Relaxed surfaces of ScTa2C3 (R3m)

Miller indices refer to the conventional cell with roughly a = 3.1 Å, c = 24.6 Å. A slab's termination, or an adsorbate's site, needn't be the most stable one. Unless it was free, the lattice is the bulk crystal's, which may come from another functional.

A (10-17) slab (12 C, 4 Sc and 8 Ta atoms), relaxed in RPBE with the first 12 atoms held:
24
Lattice="3.1844 0 0 -1.5922 10.3985 0 0 0 21.9214" pbc="T T F"
C 1.592 3.642 6.295
C 1.592 6.818 6.328
Ta 0 5.155 6.436
Sc 0 1.867 6.512
C 1.592 0.072 6.563
Ta 1.592 9.015 6.794
C 0 8.44 8.366
C 0 5.272 8.521
Ta 1.592 6.75 8.527
Sc 1.592 3.544 8.713
Ta 1.592 0.349 8.889
C 0 1.868 8.863
C 1.592 10.133 10.602
Ta 0 8.408 10.705
Sc 0 5.254 10.843
C 1.592 6.952 10.763
Ta 0 2.056 11.024
C 1.592 3.612 10.97
C 1.592 1.452 12.701
Ta 1.592 10.193 12.722
C 0 8.69 12.92
Ta 1.592 3.703 13.041
Sc 1.592 6.953 13.072
C 0 5.052 13.275

A (10-17) slab with H added as an adsorbate (24 C, 1 H, 8 Sc and 16 Ta atoms), relaxed in RPBE with the first 24 atoms held:
49
Lattice="6.3689 0 0 -1.5922 10.3985 0 0 0 21.9214" pbc="T T F"
C 0 5.062 6.139
C 3.184 5.062 6.139
Ta 1.592 3.705 6.339
Ta 4.777 3.705 6.339
Sc 1.592 6.97 6.379
Sc 4.777 6.97 6.379
C 0 8.697 6.519
C 3.184 8.697 6.519
C 1.592 1.438 6.703
C 4.777 1.438 6.703
Ta 1.592 10.194 6.711
Ta 4.777 10.194 6.711
Ta 0 2.056 8.366
Ta 3.184 2.056 8.366
C 1.592 3.574 8.392
C 4.777 3.574 8.392
Sc 0 5.25 8.542
Sc 3.184 5.25 8.542
C 1.592 6.978 8.734
C 4.777 6.978 8.734
Ta 0 8.457 8.728
Ta 3.184 8.457 8.728
C 1.592 10.146 8.889
C 4.777 10.146 8.889
Ta 1.596 0.356 10.552
Ta 4.774 0.361 10.558
C 0.002 1.889 10.665
C 3.184 1.891 10.664
Sc 1.592 3.548 10.736
Sc 4.777 3.526 10.758
C -0.001 5.273 10.915
C 3.185 5.273 10.915
Ta 1.592 6.801 10.858
Ta 4.776 6.785 10.873
C 0.003 8.511 10.968
C 3.185 8.51 10.97
Ta 1.595 9.064 12.6
Ta 4.776 9.059 12.594
C 1.596 0.093 12.893
C 4.777 0.087 12.898
Sc 0.027 1.861 12.929
Sc 3.159 1.863 12.932
Ta 0.039 5.265 12.984
Ta 3.143 5.26 12.984
C 1.595 6.847 13.079
C 4.78 6.868 13.063
C 1.595 3.711 13.161
C 4.779 3.675 13.24
H 4.781 3.179 14.254

A (10-17) slab with H added as an adsorbate (24 C, 1 H, 8 Sc and 16 Ta atoms), relaxed in RPBE with the first 24 atoms held:
49
Lattice="6.3689 0 0 -1.5922 10.3985 0 0 0 21.9214" pbc="T T F"
C 1.592 3.642 6.295
C 4.777 3.642 6.295
C 1.592 6.818 6.328
C 4.777 6.818 6.328
Ta 0 5.155 6.436
Ta 3.184 5.155 6.436
Sc 0 1.867 6.512
Sc 3.184 1.867 6.512
C 1.592 0.072 6.563
C 4.777 0.072 6.563
Ta 1.592 9.015 6.794
Ta 4.777 9.015 6.794
C 0 8.44 8.366
C 3.184 8.44 8.366
C 0 5.272 8.521
C 3.184 5.272 8.521
Ta 1.592 6.75 8.527
Ta 4.777 6.75 8.527
Sc 1.592 3.544 8.713
Sc 4.777 3.544 8.713
Ta 1.592 0.349 8.889
Ta 4.777 0.349 8.889
C 0 1.868 8.863
C 3.184 1.868 8.863
C 1.595 10.129 10.596
C 4.774 10.128 10.596
C 1.594 6.949 10.749
Ta 0.001 8.392 10.69
Ta 3.184 8.389 10.672
Sc -0.004 5.257 10.839
Sc 3.188 5.257 10.838
C 4.776 6.946 10.754
Ta 0.003 2.077 11.039
Ta 3.179 2.077 11.037
C 1.592 3.625 10.968
C 4.776 3.605 10.975
C 1.593 1.441 12.718
C 4.777 1.443 12.703
Ta 1.626 10.147 12.679
Ta 4.745 10.142 12.679
C 0 8.679 12.908
C 3.185 8.664 12.919
Ta 1.592 3.789 13.039
Ta 4.777 3.713 13.052
Sc 1.591 6.972 13.065
Sc 4.779 6.952 13.062
C -0.003 5.094 13.266
C 3.186 5.095 13.264
H 1.593 1.792 13.821

A (10-17) slab (24 C, 8 Sc and 16 Ta atoms), relaxed in RPBE with the first 24 atoms held:
48
Lattice="6.3689 0 0 -1.5922 10.3985 0 0 0 21.9214" pbc="T T F"
C 0 5.062 6.139
C 3.184 5.062 6.139
Ta 1.592 3.705 6.339
Ta 4.777 3.705 6.339
Sc 1.592 6.97 6.379
Sc 4.777 6.97 6.379
C 0 8.697 6.519
C 3.184 8.697 6.519
C 1.592 1.438 6.703
C 4.777 1.438 6.703
Ta 1.592 10.194 6.711
Ta 4.777 10.194 6.711
Ta 0 2.056 8.366
Ta 3.184 2.056 8.366
C 1.592 3.574 8.392
C 4.777 3.574 8.392
Sc 0 5.25 8.542
Sc 3.184 5.25 8.542
C 1.592 6.978 8.734
C 4.777 6.978 8.734
Ta 0 8.457 8.728
Ta 3.184 8.457 8.728
C 1.592 10.146 8.889
C 4.777 10.146 8.889
Ta 1.594 0.371 10.568
Ta 4.778 0.371 10.568
C 0 1.873 10.661
C 3.185 1.874 10.662
Sc 1.592 3.546 10.733
Sc 4.777 3.546 10.733
C 0 5.269 10.897
C 3.184 5.269 10.897
Ta 1.59 6.777 10.867
Ta 4.775 6.777 10.867
C 0.002 8.507 10.968
C 3.186 8.507 10.968
Ta 1.593 9.034 12.611
Ta 4.778 9.033 12.611
C 1.593 0.071 12.883
C 4.778 0.071 12.883
Sc 0 1.892 12.961
Sc 3.185 1.893 12.961
Ta -0.002 5.192 12.982
Ta 3.182 5.193 12.982
C 1.596 6.86 13.072
C 4.781 6.86 13.072
C 1.594 3.678 13.154
C 4.778 3.678 13.153
